Relaxed structures from a DFT study of these cases:
- the sublimation Zn2(C6H19N4Si)2(Et)2(s) → Zn2(C6H19N4Si)2(Et)2(g) (C6H19N4Si has SMILES CN(C)[Si]([NH-])(N(C)C)N(C)C); molecular crystal, 2 formula units per primitive cell
- the sublimation 1/2 Zn2(C6H19N4Si)2(Et)2(s) → ZnC8H24N4Si(g) (C6H19N4Si has SMILES CN(C)[Si]([NH-])(N(C)C)N(C)C); molecular crystal, 2 formula units per primitive cell
- solid Zn2(C6H19N4Si)2(Et)2 (C6H19N4Si has SMILES CN(C)[Si]([NH-])(N(C)C)N(C)C); molecular crystal, 2 formula units per primitive cell
- gaseous Zn2(C6H19N4Si)2(Et)2 (C6H19N4Si has SMILES CN(C)[Si]([NH-])(N(C)C)N(C)C); 2 formula units per primitive cell
- gaseous ZnC8H24N4Si, the monomer of Zn2(C6H19N4Si)2(Et)2 (C6H19N4Si has SMILES CN(C)[Si]([NH-])(N(C)C)N(C)C); 2 formula units per primitive cell

They can include metastable forms, forms that only their symmetry keeps from distorting, and reference structures, such as a clean host or a free molecule. Many lattices were held, and may come from another functional.

The crystal (ZnC8H24N4Si), relaxed in rev-vdW-DF2 with the lattice free:
{"group": "P2_1/c", "cell": {"a": 7.847, "b": 18.064, "c": 11.211, "beta": 125.14}, "sites": [["C", "4e", 0.0129, 0.2167, 0.0633], ["C", "4e", 0.0512, 0.629, 0.1458], ["C", "4e", 0.1233, 0.6207, 0.7721], ["C", "4e", 0.2297, 0.511, 0.2341], ["C", "4e", 0.2368, 0.1208, 0.2311], ["C", "4e", 0.2935, 0.5822, 0.9142], ["C", "4e", 0.4893, 0.1579, 0.8063], ["C", "4e", 0.4975, 0.6927, 0.4803], ["H", "4e", 0.0085, 0.6796, 0.1779], ["H", "4e", 0.0127, 0.1317, 0.7248], ["H", "4e", 0.0358, 0.2474, 0.6516], ["H", "4e", 0.0919, 0.1072, 0.4551], ["H", "4e", 0.1057, 0.0193, 0.6356], ["H", "4e", 0.1326, 0.2318, 0.0448], ["H", "4e", 0.1408, 0.729, 0.5369], ["H", "4e", 0.1594, 0.6455, 0.1169], ["H", "4e", 0.1791, 0.6756, 0.7647], ["H", "4e", 0.2402, 0.5282, 0.9276], ["H", "4e", 0.246, 0.0628, 0.2641], ["H", "4e", 0.2767, 0.1564, 0.3244], ["H", "4e", 0.3023, 0.0277, 0.8268], ["H", "4e", 0.3179, 0.1508, 0.7413], ["H", "4e", 0.3307, 0.1873, 0.9571], ["H", "4e", 0.3438, 0.6153, 0.0125], ["H", "4e", 0.3471, 0.009, 0.0934], ["H", "4e", 0.3482, 0.5274, 0.2144], ["H", "4e", 0.3575, 0.1299, 0.2108], ["H", "4e", 0.4305, 0.6784, 0.366], ["H", "4e", 0.4351, 0.5709, 0.9181], ["H", "4e", 0.4486, 0.6196, 0.736], ["H", "4e", 0.4619, 0.7481, 0.9841], ["H", "4e", 0.4813, 0.7154, 0.7134], ["N", "4e", 0.0295, 0.1379, 0.0997], ["N", "4e", 0.1456, 0.5748, 0.2626], ["N", "4e", 0.2022, 0.5133, 0.5224], ["N", "4e", 0.4168, 0.6438, 0.54], ["Si", "4e", 0.1939, 0.591, 0.431], ["Zn", "4e", 0.0246, 0.5631, 0.5928]]}

A free molecule (16 C, 48 H, 8 N, 2 Si and 2 Zn atoms), relaxed in rev-vdW-DF2:
76
pbc="F F F"
H 2.38 -0.423 4.682
H 2.559 1.157 3.861
H 1.03 0.255 3.719
H 4.382 -1.212 1.653
H 4.532 0.379 2.452
H 4.461 -1.112 3.431
H -0.27 -4.334 2.771
H -0.568 -3.347 1.308
H 0.522 -4.755 1.228
H 3.133 -3.031 3.276
H 1.931 -4.207 3.867
H 2.823 -4.534 2.356
H -2.559 -1.157 -3.861
H -1.03 -0.255 -3.719
H -2.38 0.423 -4.682
H -4.382 1.212 -1.653
H -4.532 -0.379 -2.452
H -4.461 1.112 -3.431
H 0.27 4.334 -2.771
H 0.568 3.347 -1.308
H -0.522 4.755 -1.228
H -3.133 3.031 -3.276
H -2.823 4.534 -2.356
H -1.931 4.207 -3.867
H -2.465 -3.265 -0.255
H -2.642 -4.073 -1.822
H -2.883 -2.318 -1.691
H 2.465 3.265 0.255
H 2.642 4.073 1.822
H 2.883 2.318 1.691
H 2.847 -0.313 -1.697
H 2.642 0.561 -0.149
H 4.081 -0.459 -0.418
H 3.86 -2.919 -0.317
H 2.694 -2.823 -1.669
H 2.226 -3.634 -0.153
H -2.847 0.313 1.697
H -2.642 -0.561 0.149
H -4.081 0.459 0.418
H -3.86 2.919 0.317
H -2.694 2.823 1.669
H -2.226 3.633 0.153
H -0.604 -2.855 -2.704
H -0.18 -3.78 -1.267
H 0.604 2.855 2.704
H 0.18 3.78 1.267
H -0.721 -0.946 1.944
H 0.721 0.946 -1.944
N 2.611 -0.513 2.561
N 1.307 -3.034 2.222
N -2.611 0.513 -2.561
N -1.307 3.034 -2.222
C 2.123 0.145 3.763
C 4.057 -0.62 2.521
C 0.198 -3.903 1.864
C 2.347 -3.73 2.959
C -2.123 -0.145 -3.763
C -4.057 0.62 -2.521
C -0.198 3.903 -1.864
C -2.347 3.73 -2.959
C -2.261 -3.157 -1.335
C 2.261 3.157 1.335
C 2.991 -0.378 -0.602
C 2.787 -2.787 -0.569
C -2.991 0.378 0.602
C -2.787 2.787 0.569
C -0.769 -2.913 -1.613
C 0.769 2.913 1.613
N 2.259 -1.522 -0.055
N -2.259 1.522 0.055
N 0.022 -0.7 1.285
N -0.022 0.7 -1.285
Si 1.543 -1.448 1.578
Si -1.543 1.448 -1.578
Zn -0.071 -1.263 -0.777
Zn 0.071 1.263 0.777

A free molecule (8 C, 24 H, 4 N, 1 Si and 1 Zn atoms), relaxed in rev-vdW-DF2:
38
pbc="F F F"
H -1.142 1.512 2.192
H 1.222 -1.44 3.821
H 2.297 -0.019 3.678
H 0.531 0.196 3.606
H 2.451 -1.531 0.293
H 3.47 -0.935 1.634
H 2.509 -2.424 1.836
H -3.188 -1.796 1.05
H -2.744 -0.215 0.348
H -2.643 -1.703 -0.646
H 0.281 -2.939 1.355
H -1.425 -3.393 1.603
H -0.745 -3.37 -0.045
H -1.08 1.802 -3.295
H -1.877 3.272 -3.887
H -2.732 2.178 -2.783
H -1.872 4.244 -1.544
H -0.23 3.873 -2.061
H 1.774 1.65 -1.803
H 2.042 1.605 -0.032
H 2.752 0.345 -1.08
H 1.248 -1.421 -2.012
H 0.302 -0.137 -2.811
H -0.511 -1.285 -1.71
N -0.687 1.32 1.304
N 1.388 -0.609 1.86
N -1.113 -1.452 0.826
Zn -0.922 2.324 -0.226
C 1.356 -0.466 3.303
C 2.499 -1.408 1.385
C -2.481 -1.282 0.37
C -0.73 -2.848 0.936
C -1.75 2.626 -3.001
C -1.198 3.41 -1.801
C 1.859 0.985 -0.922
C 0.409 -0.705 -1.868
N 0.642 0.195 -0.747
Si 0.041 -0.159 0.875

A free molecule (8 C, 24 H, 4 N, 1 Si and 1 Zn atoms), relaxed in rev-vdW-DF2:
38
pbc="F F F"
H 1.817 2.285 -0.109
H -1.83 3.556 -1.476
H -1.909 3.839 0.287
H -0.33 3.595 -0.502
H -2.843 0.266 -0.01
H -3.355 1.819 0.709
H -3.427 1.586 -1.059
H 2.149 -0.146 -1.843
H 1.212 -1.418 -2.689
H 1.599 0.111 -3.522
H -1.893 0.689 -2.578
H -0.762 0.552 -3.949
H -1.307 -0.919 -3.099
H 2.745 -2.882 1.253
H 1.522 -2.653 2.511
H 3.144 -3.219 2.949
H 4.136 -0.992 2.287
H 2.898 -0.758 3.516
H -0.454 -1.108 2.721
H -0.7 0.628 2.352
H -2 -0.552 2.027
H -1.766 -2.081 0.066
H -0.249 -2.704 0.766
H -0.251 -2.022 -0.884
N 1.348 1.454 0.241
N -1.467 1.842 -0.255
N 0.102 0.291 -2.038
Zn 2.145 0.187 1.321
C -1.38 3.268 -0.502
C -2.828 1.357 -0.151
C 1.319 -0.321 -2.541
C -1.016 0.144 -2.951
C 2.593 -2.53 2.285
C 3.052 -1.076 2.471
C -0.902 -0.395 2.001
C -0.67 -1.908 0.125
N -0.351 -0.59 0.662
Si -0.092 0.804 -0.393
